Relaxed surfaces of BSc2O2 (R-3m)

Miller indices refer to the conventional cell with roughly a = 3.2 Å, c = 35.9 Å. A slab's termination, or an adsorbate's site, needn't be the most stable one. Unless it was free, the lattice is the bulk crystal's, which may come from another functional.

A (0001) slab (2 B, 4 O and 4 Sc atoms), relaxed in r2SCAN:
10
Lattice="3.2147 0 0 -1.6074 2.784 0 0 0 25.233" pbc="T T F"
O 0 0 7.4
Sc 1.607 0.928 8.134
O 0 1.856 9.556
Sc 0 0 10.919
B 1.607 0.928 12.523
B 0 1.856 12.71
Sc 0 0 14.314
O 1.607 0.928 15.677
Sc 0 1.856 17.099
O 0 0 17.833

A (12-35) slab (22 B, 44 O and 44 Sc atoms), relaxed in r2SCAN:
110
Lattice="8.5054 0 0 -0.6075 12.3134 0 0 0 26.9683" pbc="T T F"
O 0.288 4.815 6.992
Sc 1.781 3.884 7.724
O 3.674 2.843 8.122
O 5.449 5.541 8.107
Sc 7.446 5.452 8.224
Sc 5.363 1.523 8.303
B 6.805 12.053 8.552
B -0.118 11.922 8.736
O 7.309 7.38 8.798
Sc 1.962 10.357 8.772
Sc 5.29 7.56 8.851
O 3.548 8.81 8.873
O 0.928 2.791 9.141
O 2.391 5.112 9.159
Sc 2.532 1.409 9.317
Sc 4.374 4.463 9.441
B 3.679 12.118 9.384
B 5.462 11.844 9.551
Sc 7.409 10.089 9.732
O 6.047 2.613 9.886
O 0.829 8.859 9.875
Sc 2.439 7.42 9.958
Sc 7.958 1.382 10.12
O 7.833 4.932 10.141
O 4.268 6.562 10.157
B 0.659 11.922 10.31
B 2.467 11.686 10.638
Sc 1.215 4.219 10.687
Sc 4.284 10.049 10.675
Sc 7.911 7.239 10.815
O 6.017 8.614 10.759
O 2.985 2.459 11.119
O 1.201 6.394 11.139
Sc 4.891 1.151 11.26
B 6.11 11.754 11.295
O 4.828 4.473 11.433
B 7.91 11.55 11.626
Sc 6.734 4.052 11.668
Sc 1.243 9.883 11.745
O 3.059 8.384 11.847
O -0.065 2.549 11.953
Sc 4.886 7.038 12.04
O 6.738 6.263 12.122
Sc 1.843 0.977 12.252
B 3.054 11.607 12.343
O 1.82 4.47 12.602
B 4.864 11.378 12.633
Sc 6.692 9.738 12.707
O 0.047 8.249 12.845
Sc 3.659 3.72 12.875
Sc 1.844 6.739 13.05
O 5.398 2.234 13.132
Sc 7.288 0.815 13.207
O 3.73 6.055 13.325
B -0.008 11.461 13.316
O 7.206 4.31 13.644
B 1.83 11.217 13.653
O 5.538 8.131 13.836
Sc 3.647 9.55 13.761
Sc 0.586 3.626 13.918
O 2.383 2.116 14.123
Sc 7.276 6.645 14.093
Sc 4.244 0.627 14.261
B 5.464 11.3 14.335
O 0.61 5.895 14.367
B 7.274 11.072 14.625
Sc 0.587 9.388 14.716
O 4.198 4.102 14.847
Sc 6.049 3.327 14.929
O 2.495 7.816 15.015
O 7.877 1.981 15.122
Sc 1.187 0.482 15.223
Sc 4.202 6.313 15.3
B 2.418 11.129 15.343
O 6.107 5.892 15.536
Sc 6.045 9.214 15.709
B 4.218 10.924 15.673
O 1.23 3.971 15.829
O 7.951 7.906 15.849
O 4.918 1.751 16.21
Sc 3.024 3.126 16.153
Sc 6.652 0.316 16.293
Sc 1.215 6.146 16.281
B 7.861 10.992 16.331
B 1.164 10.756 16.658
O 6.668 3.803 16.811
O 3.103 5.433 16.828
Sc 2.977 8.984 16.848
Sc -0.009 2.945 17.01
O 1.601 1.506 17.093
O 4.888 7.752 17.082
Sc 3.526 0.276 17.237
B 4.866 10.834 17.418
Sc 6.562 5.902 17.528
B 6.649 10.56 17.584
Sc -0.102 8.956 17.651
O 0.04 5.253 17.809
O 1.502 7.574 17.827
O 7.388 1.555 18.096
Sc 5.646 2.806 18.118
Sc 0.468 0.008 18.196
O 3.627 2.985 18.171
B 1.94 10.756 18.232
B 3.523 10.625 18.417
Sc 3.49 4.913 18.744
Sc 5.573 8.842 18.665
O 7.262 7.522 18.846
O 5.486 4.824 18.861
Sc 0.649 6.481 19.244
O 2.142 5.55 19.976

A (01-12) slab (10 B, 20 O and 20 Sc atoms), relaxed in r2SCAN:
50
Lattice="3.2147 0 0 0 12.3284 0 0 0 28.1503" pbc="T T F"
O 0 3.948 7.515
Sc 0 1.834 7.814
O 1.607 9.15 7.909
Sc 0 8.042 8.241
B 1.607 0.253 8.471
Sc 1.607 4.526 8.56
O 1.607 6.596 8.665
B 0 12.192 9.172
Sc 1.607 10.385 9.598
O 0 2.745 9.829
O 0 8.609 10.234
Sc 1.607 1.406 10.455
O 1.607 4.843 10.558
Sc 1.607 7.009 10.818
B 0 11.856 10.979
Sc 0 4.024 11.506
O 0 6.378 11.812
B 1.607 11.541 11.827
O 1.607 2.425 12.349
Sc 0 9.783 12.423
Sc 0 0.87 13.055
O 1.607 8.283 13.145
O 0 4.341 13.473
B 1.607 11.441 13.646
Sc 0 6.711 13.809
Sc 1.607 3.522 14.341
B 0 11.12 14.505
O 1.607 5.892 14.678
O 0 1.95 15.005
Sc 1.607 9.362 15.095
Sc 1.607 0.449 15.727
O 0 7.808 15.802
O 1.607 3.855 16.339
B 0 11.02 16.324
Sc 1.607 6.208 16.644
B 1.607 10.705 17.171
Sc 0 3.224 17.332
O 0 5.39 17.592
Sc 0 8.827 17.695
O 1.607 1.624 17.917
O 1.607 7.488 18.321
Sc 0 12.176 18.552
B 1.607 10.37 18.978
O 0 3.637 19.485
Sc 0 5.706 19.59
B 0 9.98 19.679
Sc 1.607 2.191 19.909
O 0 1.082 20.242
Sc 1.607 8.398 20.336
O 1.607 6.285 20.636

A (10-14) slab (10 B, 20 O and 20 Sc atoms), relaxed in r2SCAN:
50
Lattice="3.2147 0 0 0 12.7406 0 0 0 27.3775" pbc="T T F"
Sc 0 6.737 7.057
O 1.607 7.701 7.64
Sc 1.607 10.083 7.844
O 0 5.047 7.968
B 0 11.792 8.293
O 1.607 2.378 8.365
Sc 1.607 4.232 8.982
B 1.607 12.122 9.046
Sc 0 1.398 9.08
O 0 9.18 9.175
Sc 1.607 7.889 9.957
O 1.607 5.758 10.403
O 0 3.412 10.505
Sc 0 10.918 10.494
B 1.607 0.146 10.709
O 0 7.611 11.165
B 0 0.376 11.591
Sc 0 5.43 11.666
O 1.607 9.947 11.723
Sc 1.607 2.407 11.79
Sc 0 8.768 12.821
O 1.607 4.289 12.954
Sc 1.607 11.843 13.013
B 0 1.139 13.233
O 0 6.595 13.368
O 1.607 8.579 14.009
B 1.607 1.294 14.144
Sc 0 3.331 14.364
O 0 10.885 14.423
Sc 1.607 6.406 14.557
Sc 0 0.027 15.587
O 0 5.227 15.655
Sc 1.607 9.744 15.711
B 1.607 2.057 15.787
O 1.607 7.563 16.213
B 0 2.288 16.668
Sc 1.607 4.256 16.883
O 1.607 11.762 16.873
O 0 9.416 16.974
Sc 0 7.285 17.42
O 1.607 5.994 18.202
Sc 1.607 1.035 18.297
B 0 3.052 18.331
Sc 0 10.942 18.396
O 0 0.056 19.012
B 1.607 3.382 19.085
O 1.607 10.127 19.41
Sc 0 5.091 19.533
O 0 7.473 19.737
Sc 1.607 8.437 20.321

A (01-18) slab (10 B, 20 O and 20 Sc atoms), relaxed in r2SCAN:
50
Lattice="3.2147 0 0 0 14.271 0 0 0 26.1681" pbc="T T F"
O 0 4.308 6.767
Sc 1.607 3.856 7.654
O 0 1.352 8.189
Sc 1.607 0.052 8.259
B 0 12.387 8.371
O 1.607 8.444 8.689
O 1.607 5.685 8.819
Sc 0 6.984 8.81
Sc 0 10.06 8.809
B 1.607 11.909 8.9
O 1.607 3.192 9.63
Sc 0 2.073 10.182
O 1.607 0.319 10.399
B 1.607 11.019 10.515
Sc 0 12.919 10.652
Sc 1.607 5.055 10.813
O 0 6.817 10.875
Sc 1.607 8.559 11.035
B 0 10.397 11.185
O 0 4.081 11.438
O 0 1.635 12.187
Sc 1.607 0.588 12.779
B 0 9.533 12.757
O 0 13.139 12.801
Sc 1.607 11.42 12.908
Sc 0 6.984 13.26
Sc 0 3.545 13.39
O 1.607 5.265 13.367
B 1.607 8.871 13.411
O 1.607 2.498 13.981
O 1.607 0.052 14.73
B 1.607 8.007 14.983
Sc 0 9.845 15.133
O 1.607 11.587 15.293
Sc 0 13.349 15.355
Sc 1.607 5.484 15.517
B 0 7.385 15.653
O 0 3.814 15.769
Sc 1.607 2.06 15.987
O 0 0.941 16.538
B 0 6.495 17.268
O 0 12.719 17.349
Sc 1.607 8.344 17.359
Sc 1.607 11.42 17.358
O 0 9.96 17.479
B 1.607 6.017 17.797
Sc 0 4.081 17.909
O 1.607 2.781 17.979
Sc 0 0.277 18.514
O 1.607 14.095 19.401

A (12-32) slab (22 B, 44 O and 44 Sc atoms), relaxed in r2SCAN with the first 42 atoms held:
110
Lattice="8.5054 0 0 -3.6452 12.208 0 0 0 26.9126" pbc="T T F"
Sc 1.215 10.271 11.258
Sc 4.86 1.453 11.453
O 3.038 8.891 11.53
O 4.86 4.916 11.652
B 3.038 12.038 11.711
Sc 4.86 7.447 11.798
Sc 6.683 4.217 11.963
O -1.823 6.748 12.109
B 4.86 11.833 12.05
O 0 2.773 12.231
Sc -1.823 10.211 12.308
Sc 1.823 1.393 12.503
O 0 8.831 12.58
O 1.823 4.856 12.703
Sc 1.823 7.386 12.848
B 0 11.978 12.761
Sc 3.645 4.157 13.014
B 1.823 11.773 13.101
O 3.645 6.687 13.159
O 5.468 2.712 13.282
Sc 3.645 10.15 13.359
Sc 7.29 1.332 13.554
O 5.468 8.77 13.631
O -1.215 4.795 13.753
B -3.038 11.917 13.812
Sc -1.215 7.326 13.899
Sc 0.608 4.096 14.064
O 0.608 6.627 14.21
B -1.215 11.713 14.151
O 2.43 2.652 14.332
Sc 0.608 10.09 14.409
Sc 4.253 1.272 14.604
O 2.43 8.71 14.681
O 4.253 4.735 14.804
Sc 4.253 7.265 14.949
B 2.43 11.857 14.862
Sc 6.075 4.036 15.115
B 4.253 11.652 15.202
O 6.075 6.566 15.26
O -0.608 2.591 15.383
Sc -2.43 10.029 15.46
Sc 1.215 1.211 15.655
O 0.249 4.811 7.108
Sc 1.778 3.956 7.861
B -1.678 12.027 8.013
B -0.099 11.978 8.121
O 5.411 5.531 8.152
Sc 2.003 10.47 8.24
Sc -1.107 5.379 8.346
Sc 5.332 1.626 8.446
O 3.677 3.027 8.37
O 3.52 8.876 8.521
Sc 5.261 7.582 8.603
O -1.234 7.374 8.676
B 3.652 12.177 8.745
B -3.076 12.049 8.897
O 2.348 5.298 9.218
Sc -1.079 10.193 9.313
O 0.895 2.99 9.372
Sc 2.489 1.579 9.511
O 0.799 9.052 9.531
Sc 4.353 4.584 9.631
Sc 2.386 7.608 9.7
B 0.647 12.118 9.705
O 4.221 6.789 10.035
B 2.464 11.963 10.029
O 5.995 2.826 10.101
Sc 4.276 10.328 10.203
Sc 7.928 1.61 10.333
O -0.723 5.127 10.34
O -2.496 8.884 10.457
Sc -0.653 7.452 10.663
B -2.421 12.037 10.693
Sc 1.195 4.518 10.811
O 1.181 6.745 11.052
B -0.598 11.861 11.065
O 3.041 2.791 11.285
O -0.6 8.679 15.685
O 1.273 4.74 15.869
B -0.619 11.822 15.867
Sc 1.238 7.003 16.09
B 1.239 11.648 16.206
Sc 3.095 3.957 16.276
O 4.874 2.57 16.49
O 3.15 6.443 16.546
Sc 3.01 9.891 16.548
Sc 6.66 1.19 16.67
O 6.729 4.707 16.868
O 4.994 8.644 16.871
B 4.853 11.738 16.87
Sc 0.062 3.908 17.215
B -1.873 11.568 17.204
Sc -1.893 6.982 17.252
O 1.666 2.425 17.411
Sc -0.031 9.967 17.431
O 1.533 8.541 17.549
Sc 3.596 1.045 17.645
O 0.078 6.237 17.694
B 1.921 11.672 17.842
O 3.689 4.231 18.234
B 3.604 11.54 18.161
Sc 5.678 3.968 18.315
O 7.431 2.654 18.409
Sc -2.937 9.886 18.441
Sc 3.583 6.22 18.518
Sc 0.35 1.08 18.626
O -1.183 8.621 18.63
O 5.575 6.037 18.736
Sc 0.675 7.555 19.053
O 2.232 6.747 19.79

A (10-11) slab (10 B, 20 O and 20 Sc atoms), relaxed in r2SCAN with the first 17 atoms held:
50
Lattice="3.2147 0 0 -1.6074 12.2231 0 0 0 28.4464" pbc="T T F"
O 1.607 9.454 11.968
O 1.607 3.403 12.429
B 1.607 0.26 12.668
Sc 0 8.102 13.002
O 0 5.574 13.194
Sc 0 2.116 13.458
Sc 1.607 10.953 13.716
O 1.607 7.494 13.979
Sc 1.607 4.967 14.171
B 1.607 0.585 14.505
O 0 9.665 14.744
O 0 3.615 15.205
B 0 0.471 15.444
Sc 1.607 8.313 15.778
O 1.607 5.786 15.97
Sc 1.607 2.327 16.234
Sc 0 11.164 16.492
Sc 0 6.989 7.11
O 0 5.086 7.472
Sc 0 1.55 8.049
O 1.607 7.525 8.065
Sc 1.607 10.394 8.435
Sc 1.607 4.268 8.48
B 1.607 0.072 9.097
O 0 9.303 9.396
O 0 3.182 9.672
B 0 0.011 9.983
Sc 1.607 7.807 10.142
O 1.607 5.44 10.179
Sc 1.607 1.916 10.717
Sc 0 10.721 11.04
O 0 7.22 11.173
Sc 0 4.88 11.298
B 0 0.37 11.771
Sc 0 5.235 16.95
O 0 7.756 16.915
O 1.607 10.073 17.177
B 0 0.791 17.256
O 1.607 3.742 17.943
B 1.607 0.704 18.152
O 0 5.853 18.754
Sc 0 2.71 19.01
Sc 0 7.882 19.08
Sc 1.607 10.878 19.154
O 0 9.84 19.59
B 1.607 0.771 19.955
Sc 1.607 5.271 19.97
O 1.607 7.325 20.121
B 0 0.758 20.353
O 0 4.069 20.469

A (21-31) slab (22 B, 44 O and 44 Sc atoms), relaxed in r2SCAN with the first 40 atoms held:
110
Lattice="8.5054 0 0 1.8226 12.1929 0 0 0 26.3725" pbc="T T F"
O 6.075 3.139 11.17
B 7.898 12.181 11.261
Sc 7.898 7.789 11.387
O 7.898 5.255 11.46
Sc 7.898 1.788 11.56
Sc 9.72 10.587 11.657
Sc 1.215 4.585 11.83
O 1.215 7.119 11.757
B 1.215 0.193 11.956
O 3.038 9.235 12.047
O 3.038 3.169 12.222
B 3.038 0.018 12.312
Sc 4.86 7.819 12.439
O 4.86 5.285 12.512
Sc 4.86 1.818 12.611
Sc 6.683 10.617 12.709
O 6.683 7.15 12.809
Sc 6.683 4.616 12.882
B 6.683 0.224 13.008
O 8.505 9.266 13.099
O 8.505 3.2 13.274
B 8.505 0.049 13.364
Sc 1.823 7.85 13.491
O 1.823 5.316 13.564
Sc 1.823 1.848 13.663
Sc 3.645 10.647 13.761
Sc 3.645 4.646 13.934
O 3.645 7.18 13.861
B 3.645 0.254 14.06
O 5.468 9.296 14.151
O 5.468 3.23 14.325
B 5.468 0.079 14.416
Sc 7.29 7.88 14.542
O 7.29 5.346 14.615
Sc 7.29 1.879 14.715
Sc 9.113 10.677 14.813
O 9.113 7.21 14.913
Sc 9.113 4.676 14.986
B 0.608 0.284 15.112
O 2.43 9.326 15.203
O 6.413 6.3 7.103
Sc 5.556 4.573 7.405
Sc 4.834 10.39 7.748
Sc 8.341 6.693 7.765
O 8.774 4.783 8.04
O 6.221 9.083 8.209
B 6.756 12.093 8.219
O 6.702 3.019 8.263
O 1.798 6.905 8.267
Sc 2.232 4.873 8.411
B 8.319 12.096 8.378
Sc 8.323 1.653 8.472
Sc 1.824 10.511 8.689
B 1.785 0.043 8.93
Sc 5.572 7.295 8.895
O 3.472 9.291 8.918
B 5.392 12.143 9.212
O 3.664 3.165 9.307
O 5.554 5.186 9.269
Sc 5.372 1.855 9.465
O 7.505 6.951 9.51
Sc 7.269 10.286 9.631
Sc 7.478 4.452 9.672
B 7.275 0.139 9.942
O 9.161 9.261 10.02
Sc 2.387 7.605 10.104
O 0.519 3.008 10.195
O 2.412 5.325 10.326
B 2.424 12.151 10.266
Sc 2.425 1.835 10.428
O 4.324 7.158 10.534
Sc 4.284 4.614 10.72
Sc 4.219 10.494 10.677
B 4.247 0.157 10.945
O 6.139 9.237 11.162
O 2.367 3.229 15.211
B 2.435 0.116 15.428
Sc 4.286 1.972 15.696
Sc 4.222 7.851 15.652
O 4.182 5.308 15.839
Sc 6.08 10.63 15.944
O 6.094 7.14 16.047
B 6.082 0.314 16.106
O 7.986 9.458 16.178
Sc 6.118 4.861 16.269
B 7.913 0.134 16.43
O 7.85 3.204 16.352
Sc 1.236 2.179 16.741
Sc 9.533 8.014 16.7
O 1.001 5.514 16.862
Sc 3.133 10.61 16.907
O 2.951 7.279 17.103
O 4.841 9.301 17.066
B 3.114 0.322 17.161
B 4.898 0.229 17.442
O 5.034 3.175 17.454
Sc 2.933 5.17 17.477
Sc 6.681 1.954 17.683
Sc 8.688 10.812 17.9
B 0.186 0.37 17.994
Sc 6.274 7.592 17.962
O 6.707 5.56 18.106
O 1.803 9.447 18.109
B 1.75 0.372 18.154
O 2.284 3.383 18.163
O 8.237 7.682 18.332
Sc 3.671 2.076 18.624
Sc 8.67 5.773 18.607
Sc 2.949 7.892 18.968
O 2.092 6.165 19.269

A (21-31) slab (22 B, 44 O and 44 Sc atoms), relaxed in r2SCAN with the first 41 atoms held:
110
Lattice="8.5054 0 0 1.8226 12.1929 0 0 0 26.3972" pbc="T T F"
B 1.215 0.193 11.102
O 3.038 9.235 11.193
O 3.038 3.169 11.367
B 3.038 0.018 11.458
Sc 4.86 7.819 11.584
O 4.86 5.285 11.657
Sc 4.86 1.818 11.757
Sc 6.683 10.617 11.855
Sc 6.683 4.616 12.028
O 6.683 7.15 11.955
B 6.683 0.224 12.154
O 8.505 9.266 12.245
O 8.505 3.2 12.419
B 8.505 0.049 12.51
Sc 1.823 7.85 12.636
O 1.823 5.316 12.709
Sc 1.823 1.848 12.809
Sc 3.645 10.647 12.907
O 3.645 7.18 13.006
Sc 3.645 4.646 13.079
B 3.645 0.254 13.206
O 5.468 9.296 13.296
O 5.468 3.23 13.471
B 5.468 0.079 13.562
Sc 7.29 7.88 13.688
O 7.29 5.346 13.761
Sc 7.29 1.879 13.861
Sc 9.113 10.677 13.958
Sc 9.113 4.676 14.131
O 9.113 7.21 14.058
B 0.608 0.284 14.258
O 2.43 9.326 14.348
O 2.43 3.26 14.523
B 2.43 0.109 14.614
Sc 4.253 7.91 14.74
O 4.253 5.376 14.813
Sc 4.253 1.909 14.913
Sc 6.075 10.708 15.01
O 6.075 7.24 15.11
Sc 6.075 4.707 15.183
B 6.075 0.315 15.309
O 9.059 4.004 7.184
O 3.324 6.347 7.322
Sc 2.471 4.527 7.576
Sc 8.703 1.93 7.777
Sc 1.889 10.516 7.86
Sc 5.25 6.754 7.957
B 1.846 0.111 8.192
O 5.67 4.856 8.249
O 3.227 9.147 8.337
O 7.295 6.912 8.372
O 3.656 3.097 8.463
Sc 7.653 4.881 8.504
B 5.331 12.155 8.514
Sc 5.339 1.747 8.659
Sc 7.264 10.576 8.846
B 7.306 0.209 9.08
Sc 2.55 7.417 9.149
O 8.963 9.392 9.052
O 2.362 5.227 9.423
B 2.387 12.19 9.443
O 0.624 2.994 9.555
Sc 2.444 1.796 9.726
O 4.439 6.954 9.726
Sc 4.231 10.427 9.741
Sc 4.38 4.511 9.878
B 4.236 0.145 10.119
O 6.152 9.283 10.186
Sc 7.827 7.639 10.268
B 6.077 0.006 10.434
O 5.935 3.066 10.426
O 7.867 5.289 10.459
Sc 7.863 1.816 10.735
O 1.232 7.218 10.724
Sc 9.703 10.507 10.833
Sc 1.209 4.569 10.933
O 7.879 9.362 15.311
B 7.894 0.177 15.645
O 7.929 3.345 15.619
Sc 1.206 1.931 15.946
O 1.22 5.489 15.884
Sc 1.221 7.662 15.917
Sc 3.021 10.614 16.13
B 3.007 0.32 16.292
Sc 3.061 4.758 16.352
O 3.148 7.204 16.374
O 4.941 9.455 16.47
B 4.829 0.193 16.647
O 4.864 3.353 16.641
O 6.754 5.583 16.846
Sc 8.445 10.705 16.928
Sc 6.624 7.754 17.038
Sc 6.648 2.14 17.051
O 1.545 9.317 17.257
B 0.047 0.268 17.437
O 1.866 3.34 17.381
Sc 8.577 4.645 17.365
B 1.807 0.185 17.583
O 8.626 7.09 17.642
Sc 3.365 1.951 17.99
Sc 5.587 10.77 18.047
B 5.576 0.379 18.219
O 7.282 9.402 18.22
B 7.15 0.289 18.344
O 3.651 5.248 18.268
Sc 3.596 7.208 18.316
Sc 5.664 4.965 18.35
O 7.195 3.676 18.457
O 5.527 7.061 18.602
Sc 9.087 8.571 18.792
